Relaxed structures from a DFT study of interstitial H in amorphous Ga-Zn oxide (Ga:Zn = 2:1)

They can include metastable forms and reference structures, such as a clean host or a free molecule. Learned potentials proposed many of the starting structures, and made any amorphous part.

A periodic cell (Ga48HO96Zn24, charge +1), relaxed in HSE06:
169
Lattice="12.7882 0 0 0 12.7882 0 0 0 12.7882" pbc="T T T"
O 12.435 1.561 0.094
O 8.487 10.635 0.066
Ga 5.689 3.461 0.162
O 8.935 6.278 0.179
Ga 2.329 7.702 0.18
O 5.974 5.322 0.302
Zn 5.148 9.103 0.52
O 7.085 2.324 0.558
O 0.976 6.469 0.561
Zn 7.158 6.94 0.619
O 11.182 11.899 0.61
O 3.712 0.697 0.775
Ga 0.05 12.747 0.935
Ga 11.892 3.169 1.076
O 4.114 7.475 1.053
Zn 1.976 4.724 1.177
O 1.608 9.05 1.278
O 10.947 9.035 1.252
Ga 4.33 11.828 1.327
O 8.005 0.059 1.404
O 5.796 10.717 1.518
Zn 9.976 0.288 1.591
Zn 12.627 8.145 1.634
Ga 7.57 11.049 1.599
O 0.794 3.395 1.811
Ga 9.613 5.814 1.786
O 10.485 2.095 1.9
O 4.995 3.277 1.904
O 10.884 4.537 1.929
Ga 7.01 1.405 2.191
Ga 4.002 1.773 2.263
O 7.531 7.772 2.358
O 8.278 4.689 2.454
Zn 9.369 8.742 2.496
Zn 6.391 4.52 2.559
O 5.425 0.59 2.693
O 2.676 5.703 2.708
O 0.427 12.681 2.742
Ga 9.509 3.329 2.842
Ga 4.102 6.836 2.805
O 3.265 11.46 2.787
Zn 2.551 9.542 2.875
O 10.027 7.008 3.121
O 8.419 10.342 3.059
O 5.558 5.967 3.436
O 0.192 7.36 3.449
O 7.936 2.301 3.495
O 10.244 12.431 3.454
O 2.775 1.938 3.594
Zn 0.928 2.876 3.627
O 3.904 8.472 3.639
Ga 1.856 12.055 3.801
Ga 6.955 7.114 3.944
Ga 1.448 6.098 3.988
Ga 11.878 0.051 4.065
O 1.277 10.315 4.082
Ga 11.366 7.329 4.312
Ga 8.908 11.539 4.361
Zn 5.535 12.4 4.372
O 12.3 1.786 4.48
O 0.53 4.603 4.551
O 7.474 12.695 4.589
O 9.875 3.599 4.716
O 10.988 9.108 4.679
Ga 12.639 9.937 5.105
Ga 8.169 1.499 5.166
O 7.812 6.005 5.176
Ga 4.616 8.99 5.246
O 5.208 10.756 5.267
O 1.963 0.151 5.438
Ga 3.123 1.639 5.418
O 2.602 6.511 5.353
O 6.099 7.921 5.388
Ga 9.388 5.212 5.483
O 12.264 11.742 5.519
O 4.863 1.069 5.625
Ga 11.034 2.387 5.611
O 11.064 6.072 5.648
O 9.798 1.068 5.955
Zn 3.308 4.918 6.107
Ga 12.523 4.925 6.15
O 9.306 11.107 6.068
O 2.625 3.143 6.299
O 0.195 8.686 6.393
Zn 10.088 9.373 6.416
Zn 6.348 6.311 6.569
O 7.397 2.362 6.659
O 3.541 8.963 6.771
O 11.732 3.434 6.92
Zn 1.94 7.54 6.889
Ga 5.544 11.114 7.026
Ga 0.812 12.653 6.976
Ga 5.903 1.315 7.125
O 4.932 5.12 7.146
Ga 10.387 12.298 7.128
O 9.099 4.916 7.328
O 0.965 5.609 7.315
O 11.949 0.702 7.408
O 9.197 7.968 7.436
O 6.641 12.458 7.576
O 6.176 9.621 7.839
O 11.106 10.587 7.784
O 1.135 11.034 7.826
O 3.916 11.605 7.777
Ga 8.38 3.332 7.988
Ga 12.725 9.533 8.035
O 1.96 0.962 8.092
Ga 2.767 10.126 8.08
Zn 2.054 2.897 8.169
Ga 7.664 8.655 8.241
Ga 9.665 6.38 8.323
O 6.638 7.113 8.417
Zn 4.832 8.27 8.42
O 4.817 1.662 8.548
Ga 11.745 2.218 8.539
O 1.512 8.65 8.617
O 9.817 2.413 8.743
O 3.409 6.944 8.696
Ga 3.538 0.322 8.782
O 11.454 6.236 8.761
Ga 4.288 5.347 8.858
O 9.521 12.298 8.865
Ga 0.327 5.286 8.976
H 11.625 7.208 9.001
O 0.255 3.455 9.243
O 7.183 3.752 9.25
O 3.094 4.031 9.348
O 11.544 8.72 9.291
Zn 7.359 11.824 9.311
O 8.412 9.886 9.454
Ga 10.268 10.244 9.466
O 3.735 9.573 9.668
Zn 7.078 5.638 9.794
Ga 9.261 1.055 9.869
Zn 6.066 2.314 9.953
O 8.896 6.322 9.994
Ga 2.341 7.783 10.052
O 11.987 1.303 10.176
O 7.406 0.89 10.254
O 5.27 5.523 10.421
O 1.056 6.182 10.37
O 3.669 12.456 10.488
Ga 4.51 10.825 10.802
O 6.353 10.86 10.785
Zn 12.279 8.708 11.04
Ga 3.262 3.484 11.088
O 11.148 10.732 11.056
Ga 0.162 2.468 11.23
O 1.985 2.205 11.264
Ga 7.668 9.61 11.445
Zn 11.341 12.714 11.441
O 4.932 2.758 11.457
Ga 9.708 7.019 11.51
O 3.431 7.385 11.511
O 1.336 8.785 11.462
O 9.413 8.806 11.535
O 9.669 0.886 11.623
O 11.51 7.033 11.754
Zn 2.641 0.52 11.931
Ga 0.047 5.801 11.898
O 12.34 4.042 12.089
Ga 4.552 6.039 12.075
Zn 7.88 0.953 12.241
O 6.531 8.34 12.19
O 3.244 4.706 12.467
Zn 1.847 10.344 12.503
O 1.229 12.089 12.527
O 3.867 10.574 12.595
Ga 10.335 10.194 12.729

A periodic cell (Ga48HO96Zn24, charge +1), relaxed in r2SCAN:
169
Lattice="12.7882 0 0 0 12.7882 0 0 0 12.7882" pbc="T T T"
Ga 10.445 10.346 0.007
O 12.45 1.541 0.089
O 8.534 10.445 0.083
Ga 5.673 3.454 0.197
O 8.851 6.199 0.19
Ga 2.345 7.695 0.212
O 5.967 5.318 0.341
O 7.073 2.325 0.593
O 0.992 6.457 0.609
Zn 7.106 6.949 0.634
Zn 5.106 9.078 0.572
O 11.194 11.954 0.721
O 3.685 0.703 0.803
Ga 0.094 12.768 0.986
Ga 11.915 3.147 1.108
O 4.078 7.469 1.122
Zn 2.022 4.696 1.231
O 10.938 9.019 1.17
O 7.991 0.018 1.338
O 1.574 9.052 1.296
Ga 4.315 11.831 1.359
O 5.788 10.706 1.511
Zn 9.93 0.316 1.644
Zn 12.603 8.116 1.603
Ga 7.566 11.006 1.562
Ga 9.591 5.8 1.797
O 10.509 2.091 1.927
O 4.955 3.301 1.929
O 0.798 3.407 1.886
O 10.879 4.538 1.921
Ga 7.009 1.359 2.197
Ga 3.976 1.786 2.294
O 7.483 7.814 2.336
Zn 9.342 8.758 2.419
O 8.259 4.694 2.5
Zn 6.364 4.552 2.57
O 5.407 0.579 2.699
Ga 9.504 3.327 2.848
O 2.625 5.67 2.79
O 3.261 11.46 2.826
O 0.441 12.668 2.785
Ga 4.029 6.837 2.885
Zn 2.489 9.552 2.898
O 10.02 7.062 3.048
O 8.421 10.339 3.037
O 0.168 7.402 3.434
O 7.968 2.259 3.47
O 5.526 5.993 3.451
O 10.222 12.447 3.473
O 2.749 1.953 3.626
O 3.896 8.526 3.631
Zn 0.921 3.019 3.753
Ga 6.901 7.174 3.936
Ga 1.873 12.079 3.862
Ga 11.863 0.097 4.066
Ga 1.378 6.123 4.057
O 1.305 10.335 4.192
Ga 11.331 7.382 4.279
Ga 8.895 11.515 4.36
Zn 5.52 12.409 4.383
O 12.306 1.831 4.46
O 7.466 12.688 4.574
O 9.854 3.62 4.713
O 0.431 4.7 4.737
O 10.966 9.166 4.657
O 7.76 6.049 5.144
Ga 12.612 9.973 5.149
Ga 8.197 1.484 5.157
O 2.602 6.632 5.338
Ga 4.573 9.02 5.251
O 5.195 10.777 5.288
Ga 3.134 1.669 5.443
Ga 9.331 5.244 5.445
O 6.067 7.964 5.41
O 1.976 0.17 5.498
O 12.196 11.785 5.535
O 4.873 1.078 5.633
Ga 11.065 2.468 5.599
O 10.968 6.154 5.6
O 9.847 1.097 5.926
O 9.277 11.115 6.077
Zn 3.126 5.008 6.232
O 2.62 3.155 6.327
Ga 12.407 5.128 6.412
O 0.139 8.689 6.434
Zn 10.091 9.386 6.419
O 7.415 2.369 6.629
Zn 6.327 6.315 6.555
O 3.539 8.991 6.807
O 11.764 3.441 6.946
Zn 1.907 7.577 6.914
Ga 5.561 11.133 7.04
Ga 10.473 12.34 7.01
Ga 0.842 12.7 7.041
Ga 5.92 1.344 7.127
O 4.88 5.177 7.146
O 9.042 4.959 7.275
O 11.991 0.744 7.422
O 1.235 5.538 7.355
O 9.267 7.992 7.479
O 6.659 12.481 7.585
O 11.136 10.647 7.722
O 1.118 11.045 7.84
O 3.936 11.62 7.819
Ga 8.402 3.364 7.946
O 6.219 9.657 7.888
Ga 12.675 9.528 8.092
Ga 2.748 10.167 8.079
O 1.978 0.988 8.163
Zn 2.053 2.937 8.186
O 11.639 5.922 8.208
Ga 9.896 6.367 8.243
Ga 7.729 8.678 8.259
O 6.688 7.138 8.418
Zn 4.889 8.277 8.351
Ga 11.757 2.283 8.528
O 4.833 1.696 8.557
O 1.483 8.649 8.648
O 9.822 2.447 8.724
Ga 3.566 0.352 8.815
O 3.482 7.005 8.753
O 9.575 12.358 8.815
Ga 4.315 5.374 8.886
Ga 0.422 5.325 8.999
O 7.179 3.742 9.208
O 0.321 3.468 9.298
Zn 7.305 11.84 9.333
O 3.099 4.077 9.384
O 11.437 8.925 9.417
Ga 10.286 10.594 9.414
O 8.429 9.955 9.516
Zn 7.143 5.633 9.692
O 3.696 9.595 9.701
Ga 9.277 1.097 9.859
O 9.056 6.131 9.894
Zn 6.084 2.336 9.955
Ga 2.514 7.961 10.076
O 7.409 0.877 10.239
O 11.966 1.341 10.167
O 5.347 5.52 10.427
O 0.977 6.286 10.425
H 9.732 8.702 10.529
O 3.689 12.483 10.525
Zn 12.466 8.221 10.789
O 6.321 10.888 10.827
Ga 4.477 10.839 10.86
Ga 3.281 3.476 11.103
O 10.884 11 11.113
Ga 0.196 2.481 11.186
O 2.011 2.195 11.288
O 9.321 8.528 11.389
Ga 7.609 9.608 11.424
O 4.951 2.748 11.471
Ga 9.717 6.697 11.5
O 1.37 8.76 11.482
Zn 11.305 0.109 11.555
O 9.638 1.071 11.641
O 3.492 7.4 11.555
O 11.485 6.862 11.805
Zn 2.637 0.511 11.959
Ga 0.1 5.708 11.974
O 12.354 3.985 12.131
Ga 4.584 6.023 12.065
Zn 7.843 1.001 12.22
O 6.492 8.341 12.193
O 3.243 4.711 12.479
Zn 1.783 10.33 12.527
O 1.224 12.084 12.545
O 3.824 10.564 12.633

A periodic cell (Ga48HO96Zn24, charge +1), relaxed in HSE06:
169
Lattice="12.7882 0 0 0 12.7882 0 0 0 12.7882" pbc="T T T"
Ga 10.441 10.363 0.015
O 12.449 1.534 0.091
O 8.531 10.451 0.091
Ga 5.671 3.459 0.199
O 8.841 6.194 0.189
Ga 2.335 7.686 0.205
O 5.948 5.321 0.328
O 7.069 2.331 0.593
O 0.991 6.445 0.594
Zn 7.096 6.949 0.629
Zn 5.099 9.085 0.565
O 11.194 11.961 0.73
O 3.699 0.702 0.807
Ga 0.094 12.766 0.992
Ga 11.903 3.142 1.104
O 4.051 7.503 1.136
Zn 2.012 4.707 1.237
O 10.934 9.038 1.169
O 7.993 0.025 1.342
O 1.565 9.046 1.287
Ga 4.31 11.829 1.356
O 5.788 10.72 1.503
Zn 12.597 8.133 1.611
Ga 7.564 11.017 1.566
Zn 9.933 0.313 1.672
Ga 9.571 5.794 1.797
O 10.506 2.092 1.93
O 4.966 3.289 1.931
O 0.78 3.414 1.88
O 10.854 4.53 1.907
Ga 7.008 1.365 2.192
Ga 3.986 1.779 2.298
O 7.486 7.805 2.34
Zn 9.332 8.758 2.404
O 8.249 4.685 2.503
Zn 6.354 4.538 2.6
O 5.416 0.584 2.705
Ga 9.502 3.326 2.846
O 2.621 5.682 2.796
O 3.25 11.46 2.814
O 0.442 12.667 2.789
Ga 4.022 6.847 2.881
Zn 2.489 9.548 2.888
O 10.023 7.063 3.029
O 8.423 10.349 3.035
O 5.52 6.003 3.44
O 0.156 7.392 3.434
O 7.97 2.25 3.469
O 10.234 12.439 3.491
O 2.761 1.97 3.621
Zn 0.909 3.019 3.743
O 3.879 8.521 3.651
Ga 6.901 7.168 3.933
Ga 1.866 12.063 3.861
Ga 11.873 0.089 4.079
Ga 1.372 6.126 4.06
O 1.298 10.325 4.176
Ga 11.319 7.371 4.27
Ga 8.901 11.512 4.366
Zn 5.537 12.416 4.395
O 12.301 1.825 4.462
O 7.479 12.686 4.585
O 9.848 3.613 4.712
O 0.434 4.702 4.737
O 10.984 9.148 4.678
O 7.762 6.041 5.135
Ga 8.202 1.483 5.156
Ga 4.584 9.023 5.25
Ga 12.623 9.965 5.155
O 2.58 6.629 5.349
O 5.203 10.777 5.294
Ga 3.134 1.669 5.432
Ga 9.328 5.234 5.445
O 6.07 7.961 5.4
O 1.978 0.171 5.485
O 12.226 11.778 5.534
O 4.87 1.08 5.635
Ga 11.061 2.464 5.595
O 10.964 6.138 5.584
O 9.847 1.098 5.93
O 9.296 11.114 6.078
Zn 3.131 5.004 6.218
O 2.63 3.152 6.32
Ga 12.404 5.119 6.406
Zn 10.111 9.388 6.436
O 0.155 8.712 6.458
O 7.415 2.36 6.626
Zn 6.332 6.314 6.551
O 3.561 8.995 6.811
O 11.761 3.434 6.939
Zn 1.903 7.578 6.926
Ga 5.568 11.126 7.044
Ga 10.462 12.345 7.028
Ga 0.844 12.7 7.031
Ga 5.92 1.337 7.122
O 4.872 5.191 7.147
O 9.03 4.954 7.271
O 11.991 0.738 7.42
O 1.215 5.535 7.361
O 9.275 7.99 7.49
O 6.656 12.478 7.584
O 11.141 10.662 7.735
O 1.137 11.058 7.847
O 3.948 11.616 7.824
Ga 8.4 3.356 7.94
O 6.241 9.656 7.882
O 1.987 0.987 8.146
Ga 12.697 9.559 8.107
Ga 2.762 10.168 8.074
Zn 2.053 2.938 8.177
O 11.619 5.908 8.198
Ga 9.883 6.356 8.243
Zn 4.905 8.275 8.339
Ga 7.741 8.677 8.266
O 6.698 7.14 8.412
Ga 11.755 2.276 8.524
O 4.842 1.682 8.554
O 9.82 2.443 8.714
O 1.507 8.67 8.658
Ga 3.567 0.35 8.808
O 3.49 7.016 8.765
O 9.567 12.361 8.825
Ga 4.301 5.376 8.881
Ga 0.395 5.313 8.994
O 7.185 3.733 9.202
O 0.313 3.46 9.288
Zn 7.326 11.85 9.329
O 3.101 4.071 9.386
O 11.478 8.964 9.432
Ga 10.298 10.594 9.426
O 8.446 9.943 9.522
Zn 7.145 5.623 9.68
O 3.719 9.61 9.703
Ga 9.277 1.108 9.859
O 9.057 6.131 9.897
Zn 6.082 2.334 9.955
Ga 2.562 8.01 10.081
O 7.418 0.884 10.245
O 11.964 1.343 10.162
O 5.345 5.515 10.407
O 0.918 6.275 10.425
H 9.69 8.713 10.535
O 3.688 12.488 10.518
Zn 12.501 8.151 10.751
O 6.332 10.891 10.816
Ga 4.491 10.859 10.859
Ga 3.276 3.466 11.101
O 10.861 11.018 11.125
Ga 0.19 2.474 11.186
O 2.003 2.193 11.291
O 9.298 8.522 11.393
Ga 7.607 9.616 11.435
O 4.953 2.76 11.472
Ga 9.707 6.699 11.505
O 1.392 8.751 11.477
Zn 11.296 0.124 11.567
O 9.644 1.105 11.633
O 3.494 7.381 11.56
O 11.469 6.859 11.815
Zn 2.636 0.509 11.964
Ga 0.071 5.694 11.982
Ga 4.576 5.995 12.035
O 12.338 3.971 12.129
Zn 7.858 1.02 12.223
O 6.491 8.355 12.2
O 3.239 4.699 12.474
Zn 1.786 10.325 12.524
O 3.832 10.577 12.624
O 1.229 12.08 12.564

A periodic cell (Ga48HO96Zn24, charge +1), relaxed in r2SCAN:
169
Lattice="12.7882 0 0 0 12.7882 0 0 0 12.7882" pbc="T T T"
O 12.442 1.492 0.091
O 8.907 6.347 0.13
O 8.492 10.668 0.061
Ga 5.662 3.465 0.169
Ga 2.341 7.663 0.152
O 5.993 5.324 0.326
Zn 5.141 9.084 0.547
O 7.046 2.324 0.567
O 0.995 6.431 0.589
Zn 7.138 6.967 0.622
O 11.143 11.885 0.632
O 3.649 0.699 0.777
Ga 0.064 12.678 0.958
Ga 11.903 3.115 1.104
O 4.096 7.456 1.069
Zn 2.018 4.686 1.217
O 1.59 9.021 1.253
O 10.942 9.036 1.292
Ga 4.329 11.85 1.347
O 7.973 0.066 1.397
O 5.781 10.71 1.524
Zn 9.928 0.283 1.624
Zn 12.611 8.102 1.586
Ga 7.551 11.052 1.596
Ga 9.616 5.818 1.71
O 10.481 2.081 1.911
O 4.946 3.302 1.904
O 0.791 3.39 1.864
O 10.887 4.538 1.891
Ga 6.979 1.41 2.201
Ga 3.948 1.798 2.258
O 7.47 7.835 2.34
O 8.268 4.702 2.38
Zn 6.382 4.548 2.532
Zn 9.338 8.752 2.512
O 5.378 0.587 2.668
Ga 9.492 3.351 2.818
O 2.632 5.665 2.77
Ga 4.047 6.819 2.833
Zn 2.517 9.527 2.848
O 3.246 11.446 2.781
O 0.423 12.624 2.753
O 9.984 7.008 3.068
O 8.402 10.354 3.059
O 5.53 5.971 3.427
O 0.174 7.379 3.417
O 7.914 2.337 3.475
O 10.235 12.433 3.456
O 2.735 1.967 3.6
O 3.918 8.505 3.589
Zn 0.911 3.009 3.735
Ga 1.864 12.043 3.832
Ga 6.905 7.147 3.921
Ga 1.391 6.109 4.046
Ga 11.87 0.072 4.064
O 1.325 10.29 4.143
Ga 11.334 7.343 4.249
Ga 8.882 11.558 4.357
Zn 5.518 12.427 4.358
O 12.304 1.809 4.454
O 10.972 9.139 4.615
O 7.459 12.737 4.552
O 9.849 3.621 4.696
O 0.437 4.687 4.722
Ga 8.176 1.537 5.149
O 7.749 5.991 5.116
Ga 12.627 9.936 5.092
Ga 4.601 9.017 5.201
O 5.219 10.777 5.24
O 2.606 6.613 5.336
Ga 3.123 1.661 5.411
O 6.071 7.935 5.395
O 1.977 0.155 5.457
Ga 9.343 5.245 5.455
O 12.258 11.75 5.507
O 4.868 1.09 5.604
Ga 11.046 2.447 5.58
O 10.983 6.141 5.597
O 9.814 1.095 5.924
O 9.261 11.125 6.067
Zn 3.13 4.986 6.218
O 2.608 3.141 6.305
Ga 12.409 5.104 6.399
O 0.16 8.678 6.396
Zn 10.094 9.395 6.358
Zn 6.324 6.255 6.522
O 7.395 2.405 6.633
O 3.559 9 6.753
O 11.755 3.416 6.93
Zn 1.926 7.558 6.905
Ga 5.58 11.138 6.995
Ga 0.808 12.685 6.981
Ga 5.905 1.355 7.106
O 4.874 5.138 7.139
Ga 10.385 12.33 7.089
O 9.046 4.983 7.295
O 11.946 0.701 7.421
O 1.222 5.517 7.355
O 9.281 8.002 7.421
O 6.662 12.496 7.541
O 11.101 10.615 7.718
O 6.233 9.651 7.823
O 1.134 11.054 7.818
O 3.95 11.64 7.764
Ga 8.395 3.384 7.951
Ga 12.718 9.549 8.029
Ga 2.779 10.183 8.018
O 1.954 0.978 8.12
Zn 2.059 2.929 8.167
O 11.62 5.901 8.219
Zn 4.914 8.257 8.241
Ga 7.723 8.638 8.205
Ga 9.895 6.409 8.261
O 6.678 7.109 8.355
O 4.814 1.713 8.53
Ga 11.736 2.256 8.512
O 1.533 8.657 8.604
O 9.8 2.419 8.705
O 3.509 7.014 8.718
Ga 3.551 0.358 8.776
O 9.497 12.301 8.85
Ga 4.327 5.374 8.882
Ga 0.402 5.29 8.994
O 7.21 3.787 9.24
O 0.314 3.434 9.281
Zn 7.338 11.835 9.277
O 3.084 4.09 9.376
O 11.579 8.925 9.395
Ga 10.239 10.315 9.388
O 8.404 9.892 9.457
Zn 7.177 5.685 9.724
O 3.746 9.636 9.652
Ga 9.219 1.081 9.839
Zn 6.074 2.373 9.925
O 9.028 6.406 9.913
Ga 2.627 8.062 10.034
O 7.358 0.891 10.216
O 11.941 1.34 10.165
O 5.363 5.529 10.417
O 0.895 6.229 10.449
O 3.675 12.488 10.488
Zn 12.59 8.034 10.669
Ga 4.529 10.874 10.826
O 6.366 10.909 10.788
H 12.012 10.772 10.896
O 11.086 11.043 10.99
Ga 3.27 3.481 11.093
Ga 0.195 2.486 11.15
O 2.001 2.195 11.288
O 4.94 2.753 11.445
O 1.424 8.77 11.423
Ga 7.687 9.647 11.427
Ga 9.73 7.095 11.484
O 3.506 7.379 11.511
O 9.51 8.909 11.517
Zn 11.257 0.244 11.642
O 9.558 1.049 11.626
Zn 2.606 0.489 11.931
O 11.497 6.943 11.87
Ga 0.011 5.677 12.011
O 12.308 3.943 12.127
Ga 4.603 6.023 12.061
Zn 7.766 0.958 12.212
O 6.55 8.377 12.177
O 3.262 4.707 12.479
Zn 1.858 10.31 12.519
O 1.18 12.031 12.475
O 3.867 10.579 12.596
Ga 10.334 10.184 12.782

A periodic cell (Ga48HO96Zn24, charge +1), relaxed in HSE06:
169
Lattice="12.7882 0 0 0 12.7882 0 0 0 12.7882" pbc="T T T"
O 12.444 1.491 0.09
O 8.902 6.339 0.132
O 8.484 10.678 0.062
Ga 5.663 3.469 0.172
Ga 2.337 7.657 0.155
O 5.976 5.327 0.313
Zn 5.135 9.09 0.541
O 7.045 2.328 0.568
O 0.995 6.422 0.571
Zn 7.132 6.965 0.617
O 11.144 11.893 0.635
O 3.662 0.697 0.782
Ga 0.06 12.679 0.961
Ga 11.896 3.115 1.097
O 4.072 7.49 1.088
Zn 2.009 4.699 1.219
O 1.584 9.018 1.252
O 10.938 9.055 1.283
Ga 4.321 11.846 1.348
O 7.975 0.072 1.397
O 5.779 10.723 1.518
Zn 9.931 0.282 1.64
Zn 12.608 8.131 1.602
Ga 7.546 11.063 1.594
Ga 9.599 5.811 1.713
O 10.481 2.083 1.909
O 4.96 3.29 1.906
O 0.778 3.399 1.856
O 10.865 4.53 1.877
Ga 6.98 1.413 2.196
Ga 3.959 1.79 2.263
O 7.475 7.823 2.344
O 8.259 4.693 2.386
Zn 9.331 8.751 2.495
Zn 6.373 4.536 2.561
O 5.387 0.591 2.676
Ga 9.491 3.348 2.813
O 2.628 5.678 2.773
Ga 4.042 6.831 2.833
Zn 2.515 9.527 2.849
O 3.235 11.448 2.777
O 0.421 12.629 2.754
O 9.991 7.01 3.05
O 8.403 10.363 3.049
O 5.525 5.981 3.419
O 0.164 7.37 3.418
O 7.918 2.326 3.474
O 10.241 12.431 3.466
O 2.748 1.981 3.597
O 3.9 8.5 3.615
Zn 0.903 3.008 3.722
Ga 1.852 12.034 3.831
Ga 6.905 7.142 3.92
Ga 1.386 6.112 4.046
Ga 11.875 0.07 4.069
O 1.305 10.289 4.126
Ga 11.325 7.333 4.243
Ga 8.886 11.555 4.354
Zn 5.532 12.431 4.369
O 12.298 1.807 4.453
O 10.986 9.122 4.634
O 7.47 12.734 4.559
O 9.844 3.616 4.691
O 0.439 4.688 4.718
Ga 8.184 1.533 5.146
O 7.754 5.99 5.111
Ga 12.629 9.934 5.102
Ga 4.609 9.018 5.207
O 5.222 10.775 5.248
O 2.585 6.607 5.345
O 1.976 0.158 5.445
Ga 3.124 1.662 5.402
O 6.075 7.933 5.386
Ga 9.34 5.235 5.456
O 12.269 11.75 5.503
O 4.864 1.087 5.609
Ga 11.045 2.449 5.573
O 10.981 6.126 5.585
O 9.82 1.097 5.921
O 9.277 11.126 6.057
Zn 3.143 4.982 6.202
O 2.62 3.14 6.298
Ga 12.407 5.096 6.389
O 0.174 8.703 6.419
Zn 10.098 9.393 6.366
Zn 6.331 6.262 6.523
O 7.399 2.39 6.631
O 3.576 9.001 6.763
O 11.749 3.414 6.924
Zn 1.92 7.56 6.915
Ga 5.58 11.126 7.001
Ga 0.821 12.689 6.981
Ga 5.909 1.343 7.102
O 4.872 5.152 7.138
Ga 10.396 12.33 7.077
O 9.035 4.975 7.291
O 11.956 0.699 7.416
O 1.198 5.516 7.358
O 9.284 8.001 7.438
O 6.657 12.487 7.542
O 11.104 10.619 7.709
O 6.248 9.647 7.822
O 1.152 11.066 7.822
O 3.958 11.631 7.775
Ga 8.396 3.373 7.946
Ga 12.736 9.579 8.044
Ga 2.788 10.177 8.024
O 1.971 0.979 8.109
Zn 2.06 2.933 8.157
O 11.599 5.899 8.217
Zn 4.923 8.257 8.249
Ga 7.732 8.639 8.22
Ga 9.877 6.397 8.263
O 6.685 7.113 8.357
O 4.829 1.694 8.53
Ga 11.735 2.25 8.507
O 1.55 8.673 8.616
O 9.801 2.41 8.694
O 3.511 7.017 8.731
Ga 3.558 0.353 8.774
O 9.513 12.301 8.846
Ga 4.316 5.373 8.874
Ga 0.373 5.282 8.986
O 7.221 3.773 9.237
O 0.306 3.43 9.27
Zn 7.334 11.837 9.28
O 3.095 4.076 9.375
O 11.621 9.007 9.434
Ga 10.237 10.354 9.378
O 8.416 9.894 9.463
Zn 7.179 5.671 9.716
O 3.76 9.638 9.659
Ga 9.224 1.08 9.832
Zn 6.077 2.366 9.927
O 9.026 6.401 9.918
Ga 2.647 8.073 10.043
O 7.371 0.888 10.215
O 11.945 1.342 10.16
O 5.36 5.52 10.398
O 0.87 6.212 10.441
O 3.675 12.487 10.486
Zn 12.603 8.02 10.659
Ga 4.533 10.882 10.828
O 6.366 10.902 10.783
H 11.96 10.75 10.895
O 11.052 11.054 11.007
Ga 0.193 2.485 11.147
Ga 3.271 3.469 11.09
O 1.996 2.194 11.287
O 4.946 2.762 11.448
O 1.44 8.757 11.428
Ga 7.685 9.65 11.437
Ga 9.721 7.094 11.49
O 3.51 7.365 11.521
O 9.487 8.9 11.539
Zn 11.257 0.257 11.648
O 9.567 1.074 11.611
O 11.489 6.939 11.85
Zn 2.606 0.488 11.937
Ga 12.785 5.674 12.005
Ga 4.595 5.997 12.031
O 12.306 3.939 12.122
Zn 7.786 0.978 12.212
O 6.549 8.386 12.186
O 3.263 4.693 12.473
Zn 1.858 10.305 12.519
O 1.186 12.029 12.495
O 3.868 10.588 12.592
Ga 10.321 10.195 12.778
